Relaxed structures: In0.1875Al0.375Ga0.4375As/GaAs0.5625Sb0.4375 on GaAs(001)

Each layer is strained to the substrate's lattice, and an alloy is one quasirandom cell.

A superlattice of the two layers (Al7As39Ga36In5Sb9), relaxed in r2SCAN:
96
Lattice="7.9917 0 0 0 7.9917 0 0 0 35.5361" pbc="T T T"
In 7.987 0.001 0.673
Ga 4.002 0.074 0.723
In 0.024 3.994 0.716
Ga 3.977 3.93 0.799
As 2.089 0.018 2.226
As 5.904 0.016 2.233
As 2.071 3.978 2.307
As 5.925 3.981 2.268
Al 2.026 1.973 3.691
Ga 5.958 1.986 3.686
Ga 2.048 6.017 3.657
Ga 5.943 6.006 3.651
As 7.989 1.9 5.049
As 7.99 6.09 5.011
As 3.997 6 5.142
As 3.992 1.994 5.15
In 0.002 4.006 6.569
Ga 3.998 3.999 6.562
Al 3.998 7.991 6.565
Al 7.987 7.982 6.56
As 2.011 7.99 7.99
As 5.978 7.99 7.993
As 2.111 3.997 8.091
As 5.885 3.992 8.088
Al 2.05 1.974 9.458
Al 5.939 1.97 9.461
Al 2.048 6.018 9.454
Ga 5.936 6.015 9.457
As 7.99 1.99 10.755
As 7.99 6.001 10.759
As 3.996 1.97 10.975
As 3.992 6.021 10.969
In 0.001 0 12.407
Ga 4.003 4.001 12.384
In 7.977 3.995 12.381
Ga 3.996 7.987 12.444
As 2.09 3.995 13.89
As 5.895 4 13.929
As 2.084 7.987 13.958
As 5.908 7.99 13.954
Al 2.04 2.025 15.323
Ga 2.027 5.96 15.337
Ga 5.94 2.005 15.352
Ga 5.953 5.99 15.364
As 0.008 2.03 16.691
As 0.006 5.969 16.737
As 3.976 2.022 16.813
As 3.978 5.971 16.813
Ga 0.065 0.026 18.09
Ga 7.982 3.973 18.192
Ga 3.916 7.99 18.182
Ga 4.003 3.998 18.27
As 1.961 0.019 19.619
As 1.971 3.982 19.634
Sb 6.017 0.004 19.678
As 6.02 3.97 19.689
Ga 1.933 5.997 21.012
Ga 1.984 2.001 21.083
Ga 5.997 2.07 21.235
Ga 6.096 5.895 21.171
As 0.049 2.012 22.585
As 3.937 2.016 22.585
As 0.073 5.979 22.584
Sb 3.959 5.983 22.629
Ga 0.077 0.003 23.998
Ga 0.096 3.994 24.016
Ga 3.9 0.12 24.116
Ga 3.886 3.883 24.138
As 1.95 0.039 25.576
Sb 6.025 0.046 25.602
As 1.949 3.958 25.581
Sb 6.028 3.957 25.603
Ga 1.983 5.983 26.947
Ga 1.907 2.013 27.065
Ga 5.992 6 27.162
Ga 6.129 1.999 27.286
As 0.089 2.023 28.709
Sb 3.955 2.014 28.675
Sb 0.059 5.985 28.695
Sb 3.923 5.97 28.672
Ga 0.115 0.109 30.197
Ga 0.038 3.902 30.274
Ga 3.983 3.989 30.341
Ga 3.869 7.99 30.258
Sb 5.998 0.025 31.708
As 6.015 3.943 31.716
As 1.983 0.04 31.765
As 1.998 3.96 31.757
Ga 1.946 5.99 33.122
Ga 2.04 2.008 33.25
Ga 6.079 5.889 33.171
Ga 5.948 2.072 33.299
As 0.01 2.019 34.596
As 0.027 5.971 34.587
Sb 3.999 5.969 34.727
As 3.983 2.031 34.79
